Relaxed surfaces of RhLa5Te4 (R-3m)

Miller indices refer to the conventional cell with roughly a = 4.5 Å, c = 54.6 Å. A slab's termination, or an adsorbate's site, needn't be the most stable one. Unless it was free, the lattice is the bulk crystal's, which may come from another functional.

A (0001) slab (5 La, 1 Rh and 4 Te atoms), relaxed in r2SCAN+rVV10 with the first 4 atoms held:
10
Lattice="4.3942 0 0 -2.1971 3.8055 0 0 0 32.718" pbc="T T F"
La 0 0 13.734
Te 0 2.537 15.712
La 2.197 1.269 17.665
Te 0 0 19.648
Te 0 0 7.812
La 0 2.537 9.551
Te 2.197 1.269 11.708
La 0 2.537 21.858
Rh 2.197 1.269 23.478
La 0 0 24.764

A (1 0 -1 16) slab (20 La, 4 Rh and 16 Te atoms), relaxed in r2SCAN+rVV10 with the first 18 atoms held:
40
Lattice="4.3942 0 0 0 28.0084 0 0 0 28.0155" pbc="T T F"
La 0 9.889 11.765
La 2.197 21.741 12.187
Te 2.197 7.603 12.328
Te 0 19.476 12.728
La 0 5.152 13.065
Rh 2.197 3.19 13.287
La 2.197 17.194 13.287
La 0 1.228 13.51
Te 0 14.912 13.846
Te 2.197 26.785 14.247
La 2.197 12.647 14.387
La 0 24.499 14.81
Te 0 10.361 14.95
Te 2.197 22.234 15.351
La 2.197 7.909 15.687
Rh 0 5.947 15.91
La 0 19.952 15.91
La 2.197 3.985 16.132
La 0 27.552 8.071
Rh 2.197 25.755 8.29
La 0 23.818 8.556
Te 2.197 21.223 8.88
La 0 18.954 9.714
Te 2.197 16.601 9.912
La 2.197 2.361 10.565
Rh 0 0.574 10.65
La 0 14.398 10.798
Te 2.197 12.054 10.955
La 2.197 26.52 10.963
Te 0 24.061 11.686
Te 2.197 17.65 16.484
Te 0 1.654 17.039
La 0 15.281 17.152
La 2.197 27.387 17.279
Te 2.197 13.108 17.487
Te 0 25.257 18.164
La 2.197 22.954 18.326
Te 0 20.785 19.224
La 2.197 18.416 19.5
Te 0 16.343 20.177

A (1 0 -1 22) slab (25 La, 5 Rh and 20 Te atoms), relaxed in r2SCAN+rVV10 with the first 28 atoms held:
50
Lattice="4.3942 0 0 0 33.9315 0 0 0 29.6978" pbc="T T F"
Te 0 26.093 12.149
La 0 1.407 12.161
La 2.197 9.017 12.309
La 0 16.469 12.684
Rh 2.197 33.435 12.684
La 2.197 23.921 13.059
Te 0 6.845 13.219
La 0 31.531 13.207
Te 2.197 14.3 13.589
Te 0 21.767 13.944
La 2.197 4.537 14.326
Te 2.197 29.223 14.314
La 0 12.146 14.474
Rh 0 2.633 14.849
La 2.197 19.599 14.849
La 0 27.051 15.224
La 2.197 0.729 15.372
Te 2.197 9.975 15.384
Te 0 17.43 15.754
Te 2.197 24.897 16.108
La 0 7.667 16.491
Te 0 32.352 16.479
La 2.197 15.276 16.638
Rh 2.197 5.763 17.014
La 0 22.729 17.014
La 2.197 30.181 17.389
La 0 3.859 17.536
Te 0 13.105 17.548
Te 0 19.476 7.922
La 0 29.105 8.089
Rh 2.197 27.355 8.564
La 2.197 17.5 8.924
La 0 25.469 9.067
Te 0 15.208 9.487
Te 2.197 23.06 9.884
La 2.197 32.22 10.103
Rh 0 30.466 10.478
La 2.197 13.224 10.694
La 0 20.836 10.783
La 2.197 28.458 11.105
Te 0 10.973 11.172
Te 2.197 18.672 11.802
Te 2.197 20.544 17.935
Te 0 28.232 18.508
La 0 18.338 19.049
La 2.197 25.993 18.964
Te 2.197 16.279 19.63
Te 0 24.033 20.198
La 2.197 21.77 20.821
Te 0 19.847 21.849

A (1 0 -1 19) slab (25 La, 5 Rh and 20 Te atoms), relaxed in r2SCAN+rVV10 with the first 30 atoms held:
50
Lattice="4.3942 0 0 -2.1971 30.8776 0 0 0 31.3491" pbc="T T F"
Te 2.197 9.93 12.527
La 2.197 0.139 12.578
La 2.197 19.565 12.673
Rh 2.197 29.081 12.966
La 0 7.72 13.258
Te 0 17.354 13.404
La 0 27.145 13.354
Te 2.197 5.49 14.014
La 2.197 15.127 14.155
Te 2.197 24.765 14.296
Te 0 12.901 14.906
La 0 3.11 14.956
La 0 22.535 15.052
Rh 2.197 1.174 15.345
La 2.197 10.69 15.637
La 2.197 30.115 15.733
Te 2.197 20.324 15.783
Te 0 8.46 16.393
La 0 18.098 16.534
Te 0 27.735 16.675
La 2.197 6.08 17.335
Te 2.197 15.871 17.285
La 2.197 25.505 17.431
Rh 0 4.144 17.723
La 0 13.66 18.016
La 2.197 2.208 18.111
Te 0 23.295 18.162
Te 2.197 11.43 18.771
La 2.197 21.068 18.913
Te 2.197 30.706 19.054
La 0 24.99 8.079
Rh 2.197 23.235 8.455
La 0 21.309 8.881
Te 2.197 18.787 9.418
La 2.197 28.047 10.302
La 0 16.607 10.432
Rh 0 26.273 10.55
Te 2.197 14.277 10.811
La 2.197 24.243 11.052
La 0 12.194 11.919
Te 0 21.837 11.978
Te 0 18.824 19.675
La 0 28.523 19.651
La 2.197 16.556 20.647
Te 2.197 26.514 20.729
Te 0 14.461 21.069
La 0 24.247 21.072
Te 2.197 22.194 22.149
La 0 19.896 22.629
Te 2.197 17.906 23.526

A (1 0 -1 25) slab (30 La, 6 Rh and 24 Te atoms), relaxed in r2SCAN+rVV10 with the first 38 atoms held:
60
Lattice="4.3942 0 0 -2.1971 37.1245 0 0 0 32.207" pbc="T T F"
Te 0 18.127 12.304
Te 2.197 10.663 12.369
Rh 2.197 25.488 12.41
Te 0 3.188 12.451
La 0 23.618 13.043
La 2.197 16.012 13.339
La 0 8.551 13.399
La 2.197 1.089 13.459
La 2.197 30.609 13.756
Te 0 13.914 14.348
Te 2.197 21.378 14.283
Te 2.197 6.439 14.429
Rh 0 28.739 14.389
Te 2.197 36.099 14.494
La 2.197 26.868 15.022
La 0 19.263 15.318
La 0 4.34 15.438
La 2.197 11.802 15.378
La 0 33.86 15.734
Te 2.197 17.164 16.326
Te 0 24.629 16.261
Te 0 9.69 16.408
Rh 2.197 31.989 16.367
Te 2.197 2.225 16.473
La 0 30.119 17
La 2.197 22.514 17.296
La 2.197 7.591 17.416
La 0 15.052 17.356
La 2.197 37.11 17.713
Te 2.197 27.88 18.24
Te 0 20.415 18.305
Rh 0 35.24 18.346
Te 2.197 12.94 18.387
Te 0 5.476 18.451
La 2.197 33.37 18.979
La 2.197 18.303 19.335
La 0 25.765 19.275
La 0 10.842 19.395
La 0 20.881 8.068
Te 0 11.342 8.442
Rh 2.197 19.173 8.646
La 0 17.31 9.26
La 2.197 9.418 9.53
La 2.197 24.118 9.891
Te 0 7.164 10.224
Te 2.197 14.964 10.228
Rh 0 22.402 10.378
La 2.197 20.431 11.122
La 0 12.8 11.267
La 2.197 5.295 11.585
La 0 27.294 11.949
Te 2.197 8.853 20.242
Te 0 16.175 20.384
Te 2.197 23.891 20.504
La 0 21.692 21.09
La 2.197 14.052 21.642
Te 0 12.026 22.322
Te 2.197 19.795 22.425
La 0 17.577 23.192
Te 2.197 15.724 24.342

A (1 0 -1 28) slab (30 La, 6 Rh and 24 Te atoms), relaxed in r2SCAN+rVV10 with the first 38 atoms held:
60
Lattice="4.3942 0 0 0 40.4237 0 0 0 31.4841" pbc="T T F"
Te 0 8.421 12.332
La 2.197 35.873 12.293
La 2.197 21.273 12.591
La 0 13.824 13.017
Rh 0 34.036 13.017
Te 2.197 26.679 13.271
La 2.197 6.374 13.442
Te 0 19.227 13.701
La 2.197 32.199 13.74
Te 2.197 11.765 14.149
La 0 39.217 14.11
La 0 24.617 14.408
Te 0 4.313 14.579
La 2.197 17.168 14.834
Rh 2.197 37.379 14.834
Te 0 30.023 15.088
La 0 9.718 15.259
Te 2.197 22.57 15.518
La 0 35.542 15.557
La 2.197 2.136 15.927
Te 0 15.109 15.966
La 2.197 27.961 16.225
Te 2.197 7.656 16.396
Rh 0 0.299 16.651
La 0 20.511 16.651
Te 2.197 33.366 16.905
La 2.197 13.062 17.076
Te 0 25.914 17.335
La 2.197 38.886 17.374
La 0 5.48 17.744
Te 2.197 18.452 17.783
La 0 31.305 18.042
Te 0 11 18.213
Rh 2.197 3.643 18.468
La 2.197 23.855 18.468
La 0 16.405 18.893
La 0 1.806 19.191
Te 2.197 29.258 19.152
Te 0 16.275 7.902
La 2.197 29.201 8.918
La 2.197 14.453 9.12
Rh 0 27.52 9.586
Te 2.197 20.004 9.742
Te 0 12.252 9.926
La 2.197 25.684 10.291
La 0 17.975 10.582
La 0 32.528 10.585
Rh 2.197 30.83 11.141
La 2.197 10.47 11.372
Te 0 23.404 11.409
Te 2.197 15.905 11.887
La 0 28.901 11.982
Te 0 21.78 19.623
Te 2.197 14.459 19.836
La 0 27.207 20.086
La 2.197 19.703 20.965
Te 2.197 25.432 21.558
Te 0 17.72 21.76
La 0 23.242 22.396
Te 2.197 21.444 23.622

A (1 0 -1 19) slab (50 La, 10 Rh and 40 Te atoms), relaxed in r2SCAN+rVV10 with the first 38 atoms held:
100
Lattice="4.3942 0 0 0 61.7553 0 0 0 27.534" pbc="T T F"
La 2.197 16.631 11.681
La 0 47.508 11.681
La 0 5.178 11.776
Te 2.197 26.265 11.827
La 2.197 36.056 11.776
Te 0 57.143 11.827
Te 0 14.401 12.436
Te 2.197 45.278 12.436
La 0 24.038 12.578
La 2.197 54.916 12.578
Te 2.197 2.799 12.719
Te 0 33.676 12.719
Te 2.197 21.812 13.329
Te 0 52.69 13.329
La 2.197 12.021 13.379
La 0 42.898 13.379
La 0 0.568 13.474
La 2.197 31.446 13.474
Rh 0 10.085 13.767
Rh 2.197 40.962 13.767
La 0 19.601 14.06
La 2.197 50.479 14.06
La 2.197 8.149 14.155
Te 0 29.235 14.205
La 0 39.027 14.155
Te 2.197 60.113 14.205
Te 2.197 17.371 14.815
Te 0 48.249 14.815
La 2.197 27.009 14.956
La 0 57.886 14.956
Te 0 5.769 15.098
Te 2.197 36.647 15.098
Te 0 24.782 15.707
Te 2.197 55.66 15.707
La 0 14.991 15.758
La 2.197 45.869 15.758
La 2.197 3.539 15.853
La 0 34.416 15.853
Te 0 27.458 8.04
Te 2.197 58.284 8.024
La 0 17.988 8.102
Te 2.197 15.725 8.438
Te 0 46.521 8.637
La 2.197 25.412 8.849
La 2.197 6.15 8.876
La 0 36.978 8.865
La 0 56.24 8.861
Rh 0 4.317 9.193
Rh 2.197 35.175 9.186
Te 0 23.091 9.293
Te 2.197 53.914 9.288
La 0 13.632 9.444
La 2.197 44.462 9.407
La 2.197 2.393 9.593
La 0 33.238 9.597
Te 2.197 11.382 9.86
Te 0 42.184 9.867
Te 2.197 30.808 10.239
Te 0 61.681 10.236
La 2.197 20.95 10.252
La 0 51.847 10.384
Te 2.197 49.631 10.834
La 0 9.136 11.044
Te 0 18.805 11.044
La 0 28.56 11.042
La 2.197 39.978 11.038
La 2.197 59.407 10.998
Rh 2.197 7.189 11.366
Rh 0 38.039 11.365
Rh 2.197 12.981 16.168
Rh 0 43.886 16.169
Te 0 1.365 16.49
La 0 11.033 16.49
La 2.197 22.518 16.536
La 2.197 41.947 16.496
La 0 53.365 16.492
Te 2.197 32.294 16.7
La 0 30.078 17.15
Te 0 20.244 17.298
Te 2.197 51.117 17.295
La 2.197 60.975 17.282
Te 2.197 8.788 17.674
Te 0 39.741 17.666
La 2.197 17.777 17.941
La 0 48.687 17.937
La 0 6.537 18.09
La 2.197 37.463 18.127
Te 2.197 28.011 18.246
Te 0 58.834 18.241
Rh 0 15.852 18.341
Rh 2.197 46.75 18.348
La 2.197 14.02 18.658
La 0 25.685 18.673
La 0 44.947 18.669
La 2.197 56.513 18.685
Te 0 35.404 18.897
Te 2.197 4.444 19.096
La 0 2.181 19.432
Te 2.197 23.641 19.51
Te 0 54.467 19.494

A (1 0 -1 19) slab (25 La, 5 Rh and 20 Te atoms), relaxed in r2SCAN+rVV10 with the first 19 atoms held:
50
Lattice="4.3942 0 0 -2.1971 30.8776 0 0 0 27.3927" pbc="T T F"
La 2.197 16.631 11.681
La 0 5.178 11.776
Te 2.197 26.265 11.827
Te 0 14.401 12.436
La 0 24.038 12.578
Te 2.197 2.799 12.719
Te 2.197 21.812 13.329
La 2.197 12.021 13.379
La 0 0.568 13.474
Rh 0 10.085 13.767
La 0 19.601 14.06
La 2.197 8.149 14.155
Te 0 29.235 14.205
Te 2.197 17.371 14.815
La 2.197 27.009 14.956
Te 0 5.769 15.098
Te 0 24.782 15.707
La 0 14.991 15.758
La 2.197 3.539 15.853
Te 0 27.457 8.038
La 0 17.989 8.102
Te 2.197 15.725 8.437
La 2.197 6.116 8.874
La 2.197 25.411 8.851
Rh 0 4.304 9.19
Te 0 23.09 9.292
La 0 13.632 9.444
La 2.197 2.367 9.597
Te 2.197 11.382 9.863
Te 2.197 30.811 10.238
La 2.197 20.949 10.253
La 0 9.131 11.034
Te 0 18.804 11.044
La 0 28.562 11.042
Rh 2.197 7.183 11.358
Rh 2.197 13.001 16.163
La 0 11.063 16.488
La 2.197 22.519 16.535
Te 0 1.416 16.7
La 0 30.076 17.151
Te 0 20.246 17.297
Te 2.197 8.861 17.669
La 2.197 17.784 17.942
La 0 6.584 18.129
Te 2.197 28.01 18.245
Rh 0 15.859 18.344
La 2.197 14.035 18.669
La 0 25.684 18.673
Te 2.197 4.524 18.897
Te 2.197 23.64 19.507
